Relaxed surfaces of Co5Ni26Si12 (P321)

Miller indices refer to the conventional cell with roughly a = 6.6 Å, c = 12.1 Å. A slab's termination, or an adsorbate's site, needn't be the most stable one. Unless it was free, the lattice is the bulk crystal's, which may come from another functional.

A (0001) slab (Co5Ni26Si12, net moment 6.1 μB), relaxed in RPBE with the first 17 atoms held:
43
Lattice="6.7322 0 0 -3.3661 5.8302 0 0 0 25.1554" pbc="T T F"
Ni -0.981 2.079 10.59
Ni 2.056 3.941 10.59
Ni -1.075 5.64 10.59
Si 0 0 10.721
Si 3.366 1.943 10.978
Si 0 3.887 11.529
Ni 4.623 0.212 11.926
Ni 1.238 1.72 11.926
Ni 4.237 3.898 11.926
Co 0 0 13.226
Ni -0.844 2.416 13.182
Ni 1.695 3.891 13.182
Ni -0.851 5.353 13.182
Ni 3.366 1.943 13.452
Si 4.553 0 14.368
Si 1.089 1.887 14.368
Si -2.277 3.943 14.368
Ni 0.758 2.515 7.078
Ni -1.567 3.916 7.078
Ni 0.809 5.23 7.078
Co 3.366 1.943 7.512
Si 2.256 0.037 8.132
Si 5.572 1.936 8.132
Si 2.27 3.858 8.132
Co 0 0 8.4
Co 0 3.887 9.05
Ni 4.389 0.353 9.374
Ni 1.477 1.853 9.374
Ni 4.232 3.624 9.374
Ni 0 3.887 15.271
Co 0 0 15.491
Ni 2.521 0.483 15.536
Ni 5.053 1.942 15.536
Ni 2.523 3.405 15.536
Ni 0.935 1.93 16.878
Ni -2.162 4.055 16.878
Ni 1.227 5.675 16.878
Si 3.366 1.943 17.242
Si 0 3.887 17.696
Si 0 0 17.887
Ni 2.306 0.092 18.07
Ni 5.5 1.951 18.07
Ni 2.292 3.788 18.07

A (0001) slab with C added as an adsorbate (CCo5Ni26Si12, net moment 5.5 μB), relaxed in RPBE with the first 31 atoms held:
44
Lattice="6.7322 0 0 -3.3661 5.8302 0 0 0 25.1554" pbc="T T F"
Ni 2.306 0.092 5.836
Ni 5.5 1.951 5.836
Ni 2.292 3.788 5.836
Si 0 0 6.019
Si 0 3.887 6.209
Si 3.366 1.943 6.663
Ni 0.935 1.93 7.027
Ni -2.162 4.055 7.027
Ni 1.227 5.675 7.027
Co 0 0 8.414
Ni 2.521 0.483 8.37
Ni 5.053 1.942 8.37
Ni 2.523 3.405 8.37
Ni 0 3.887 8.634
Si 4.553 0 9.538
Si 1.089 1.887 9.538
Si -2.277 3.943 9.538
Ni 3.366 1.943 10.453
Co 0 0 10.679
Ni -0.844 2.416 10.723
Ni 1.695 3.891 10.723
Ni -0.851 5.353 10.723
Ni 4.623 0.212 11.979
Ni 1.238 1.72 11.979
Ni 4.237 3.898 11.979
Si 0 3.887 12.377
Si 3.366 1.943 12.927
Si 0 0 13.184
Ni -0.981 2.079 13.315
Ni 2.056 3.941 13.315
Ni -1.075 5.64 13.315
Ni 1.488 1.874 14.482
Ni 4.226 3.677 14.499
Ni 4.385 0.326 14.657
Co -0.018 3.884 14.793
Co -0.025 0.082 15.505
Si 2.238 0.097 15.788
Si -1.143 2.064 15.803
Si 2.247 3.918 15.772
Co 3.376 1.993 16.307
Ni 0.927 2.249 16.838
Ni -1.976 4.089 16.859
Ni 0.525 4.854 17.018
C -0.44 3.304 17.396

A (0001) slab with O added as an adsorbate (Co5Ni26OSi12, net moment 6.9 μB), relaxed in RPBE with the first 31 atoms held:
44
Lattice="6.7322 0 0 -3.3661 5.8302 0 0 0 25.1554" pbc="T T F"
Ni 2.306 0.092 5.836
Ni 5.5 1.951 5.836
Ni 2.292 3.788 5.836
Si 0 0 6.019
Si 0 3.887 6.209
Si 3.366 1.943 6.663
Ni 0.935 1.93 7.027
Ni -2.162 4.055 7.027
Ni 1.227 5.675 7.027
Co 0 0 8.414
Ni 2.521 0.483 8.37
Ni 5.053 1.942 8.37
Ni 2.523 3.405 8.37
Ni 0 3.887 8.634
Si 4.553 0 9.538
Si 1.089 1.887 9.538
Si -2.277 3.943 9.538
Ni 3.366 1.943 10.453
Co 0 0 10.679
Ni -0.844 2.416 10.723
Ni 1.695 3.891 10.723
Ni -0.851 5.353 10.723
Ni 4.623 0.212 11.979
Ni 1.238 1.72 11.979
Ni 4.237 3.898 11.979
Si 0 3.887 12.377
Si 3.366 1.943 12.927
Si 0 0 13.184
Ni -0.981 2.079 13.315
Ni 2.056 3.941 13.315
Ni -1.075 5.64 13.315
Ni 4.43 0.307 14.576
Ni 1.417 1.84 14.576
Ni 4.251 3.682 14.575
Co 0 3.887 14.793
Co -3.365 5.829 15.588
Si -1.131 1.976 15.694
Si 2.221 3.861 15.694
Si -1.087 5.823 15.694
Co 3.367 1.944 16.285
Ni 0.729 2.597 16.956
Ni -1.482 3.902 16.955
Ni 0.754 5.163 16.955
O -0.001 3.887 18.113

A (0001) slab with O added as an adsorbate (Co5Ni26OSi12, net moment 6 μB), relaxed in RPBE with the first 31 atoms held:
44
Lattice="6.7322 0 0 -3.3661 5.8302 0 0 0 25.1554" pbc="T T F"
Ni 2.306 0.092 5.836
Ni 5.5 1.951 5.836
Ni 2.292 3.788 5.836
Si 0 0 6.019
Si 0 3.887 6.209
Si 3.366 1.943 6.663
Ni 0.935 1.93 7.027
Ni -2.162 4.055 7.027
Ni 1.227 5.675 7.027
Co 0 0 8.414
Ni 2.521 0.483 8.37
Ni 5.053 1.942 8.37
Ni 2.523 3.405 8.37
Ni 0 3.887 8.634
Si 4.553 0 9.538
Si 1.089 1.887 9.538
Si -2.277 3.943 9.538
Ni 3.366 1.943 10.453
Co 0 0 10.679
Ni -0.844 2.416 10.723
Ni 1.695 3.891 10.723
Ni -0.851 5.353 10.723
Ni 4.623 0.212 11.979
Ni 1.238 1.72 11.979
Ni 4.237 3.898 11.979
Si 0 3.887 12.377
Si 3.366 1.943 12.927
Si 0 0 13.184
Ni -0.981 2.079 13.315
Ni 2.056 3.941 13.315
Ni -1.075 5.64 13.315
Ni 4.525 0.224 14.449
Ni 1.286 1.804 14.453
Ni 4.305 3.811 14.46
Co 0.046 3.89 14.856
Si 2.272 0.048 15.739
Co 3.385 5.787 15.652
Si 5.627 1.909 15.751
Co 3.374 2.004 15.781
Ni 0.864 2.402 16.783
Ni -1.611 3.905 16.783
Si 2.833 3.919 16.753
Ni 0.871 5.417 16.784
O 1.58 3.915 17.873

A (0001) slab with O added as an adsorbate (Co5Ni26OSi12, net moment 5.9 μB), relaxed in RPBE with the first 31 atoms held:
44
Lattice="6.7322 0 0 -3.3661 5.8302 0 0 0 25.1554" pbc="T T F"
Ni 2.306 0.092 5.836
Ni 5.5 1.951 5.836
Ni 2.292 3.788 5.836
Si 0 0 6.019
Si 0 3.887 6.209
Si 3.366 1.943 6.663
Ni 0.935 1.93 7.027
Ni -2.162 4.055 7.027
Ni 1.227 5.675 7.027
Co 0 0 8.414
Ni 2.521 0.483 8.37
Ni 5.053 1.942 8.37
Ni 2.523 3.405 8.37
Ni 0 3.887 8.634
Si 4.553 0 9.538
Si 1.089 1.887 9.538
Si -2.277 3.943 9.538
Ni 3.366 1.943 10.453
Co 0 0 10.679
Ni -0.844 2.416 10.723
Ni 1.695 3.891 10.723
Ni -0.851 5.353 10.723
Ni 4.623 0.212 11.979
Ni 1.238 1.72 11.979
Ni 4.237 3.898 11.979
Si 0 3.887 12.377
Si 3.366 1.943 12.927
Si 0 0 13.184
Ni -0.981 2.079 13.315
Ni 2.056 3.941 13.315
Ni -1.075 5.64 13.315
Ni 4.365 0.424 14.558
Ni 1.471 1.839 14.58
Ni 4.2 3.525 14.595
Co -0.02 3.867 14.855
Co 3.363 5.818 15.497
Si 2.188 3.891 15.666
Si -1.081 5.81 15.705
Si 5.58 1.934 15.861
Co 3.246 1.969 16.641
Ni 0.852 5.305 16.82
Ni -1.541 3.933 16.866
Ni 0.806 2.609 16.996
O 2.219 2.053 18.03

A (0001) slab (Co5Ni26Si12, net moment 3.5 μB), relaxed in RPBE with the first 31 atoms held:
43
Lattice="6.7322 0 0 -3.3661 5.8302 0 0 0 25.1554" pbc="T T F"
Ni 2.306 0.092 5.836
Ni 5.5 1.951 5.836
Ni 2.292 3.788 5.836
Si 0 0 6.019
Si 0 3.887 6.209
Si 3.366 1.943 6.663
Ni 0.935 1.93 7.027
Ni -2.162 4.055 7.027
Ni 1.227 5.675 7.027
Co 0 0 8.414
Ni 2.521 0.483 8.37
Ni 5.053 1.942 8.37
Ni 2.523 3.405 8.37
Ni 0 3.887 8.634
Si 4.553 0 9.538
Si 1.089 1.887 9.538
Si -2.277 3.943 9.538
Ni 3.366 1.943 10.453
Co 0 0 10.679
Ni -0.844 2.416 10.723
Ni 1.695 3.891 10.723
Ni -0.851 5.353 10.723
Ni 4.623 0.212 11.979
Ni 1.238 1.72 11.979
Ni 4.237 3.898 11.979
Si 0 3.887 12.377
Si 3.366 1.943 12.927
Si 0 0 13.184
Ni -0.981 2.079 13.315
Ni 2.056 3.941 13.315
Ni -1.075 5.64 13.315
Ni 4.531 0.156 14.385
Ni 1.235 1.828 14.384
Ni 4.331 3.846 14.385
Co -0.001 3.887 15.093
Co 6.731 0 15.513
Co 3.365 1.943 15.49
Si -1.124 1.952 15.943
Si 2.237 3.883 15.941
Si -1.116 5.827 15.943
Ni 1.062 2.037 16.715
Ni -2.135 3.891 16.716
Ni 1.07 5.733 16.715

A (0001) slab with C added as an adsorbate (CCo5Ni26Si12, net moment 4.5 μB), relaxed in RPBE with the first 31 atoms held:
44
Lattice="6.7322 0 0 -3.3661 5.8302 0 0 0 25.1554" pbc="T T F"
Ni 2.306 0.092 5.836
Ni 5.5 1.951 5.836
Ni 2.292 3.788 5.836
Si 0 0 6.019
Si 0 3.887 6.209
Si 3.366 1.943 6.663
Ni 0.935 1.93 7.027
Ni -2.162 4.055 7.027
Ni 1.227 5.675 7.027
Co 0 0 8.414
Ni 2.521 0.483 8.37
Ni 5.053 1.942 8.37
Ni 2.523 3.405 8.37
Ni 0 3.887 8.634
Si 4.553 0 9.538
Si 1.089 1.887 9.538
Si -2.277 3.943 9.538
Ni 3.366 1.943 10.453
Co 0 0 10.679
Ni -0.844 2.416 10.723
Ni 1.695 3.891 10.723
Ni -0.851 5.353 10.723
Ni 4.623 0.212 11.979
Ni 1.238 1.72 11.979
Ni 4.237 3.898 11.979
Si 0 3.887 12.377
Si 3.366 1.943 12.927
Si 0 0 13.184
Ni -0.981 2.079 13.315
Ni 2.056 3.941 13.315
Ni -1.075 5.64 13.315
Ni 1.414 1.825 14.501
Ni 4.519 0.291 14.562
Ni 4.19 3.76 14.578
Co 0.004 3.826 14.816
Si -0.996 5.68 15.575
Si 5.364 2.013 15.815
Si 2.234 3.975 15.773
Co 0.058 0.195 15.896
Co 3.079 1.934 16.4
C 1.483 1.064 16.774
Ni 0.596 2.652 16.895
Ni -1.658 3.96 16.893
Ni 0.797 5.264 16.891

A (0001) slab (Co5Ni26Si12, net moment 3.5 μB), relaxed in RPBE with the first 31 atoms held:
43
Lattice="6.7322 0 0 -3.3661 5.8302 0 0 0 25.1554" pbc="T T F"
Ni 2.306 0.092 5.836
Ni 5.5 1.951 5.836
Ni 2.292 3.788 5.836
Si 0 0 6.019
Si 0 3.887 6.209
Si 3.366 1.943 6.663
Ni 0.935 1.93 7.027
Ni -2.162 4.055 7.027
Ni 1.227 5.675 7.027
Co 0 0 8.414
Ni 2.521 0.483 8.37
Ni 5.053 1.942 8.37
Ni 2.523 3.405 8.37
Ni 0 3.887 8.634
Si 4.553 0 9.538
Si 1.089 1.887 9.538
Si -2.277 3.943 9.538
Ni 3.366 1.943 10.453
Co 0 0 10.679
Ni -0.844 2.416 10.723
Ni 1.695 3.891 10.723
Ni -0.851 5.353 10.723
Ni 4.623 0.212 11.979
Ni 1.238 1.72 11.979
Ni 4.237 3.898 11.979
Si 0 3.887 12.377
Si 3.366 1.943 12.927
Si 0 0 13.184
Ni -0.981 2.079 13.315
Ni 2.056 3.941 13.315
Ni -1.075 5.64 13.315
Ni 4.394 0.353 14.531
Ni 1.473 1.848 14.531
Ni 4.23 3.63 14.531
Co 0 3.887 14.852
Co 0 0.001 15.518
Si 2.264 0.036 15.769
Si 5.568 1.944 15.77
Si 2.264 3.852 15.769
Co 3.365 1.944 16.404
Ni 0.752 2.51 16.829
Ni -1.571 3.924 16.83
Ni 0.816 5.229 16.83
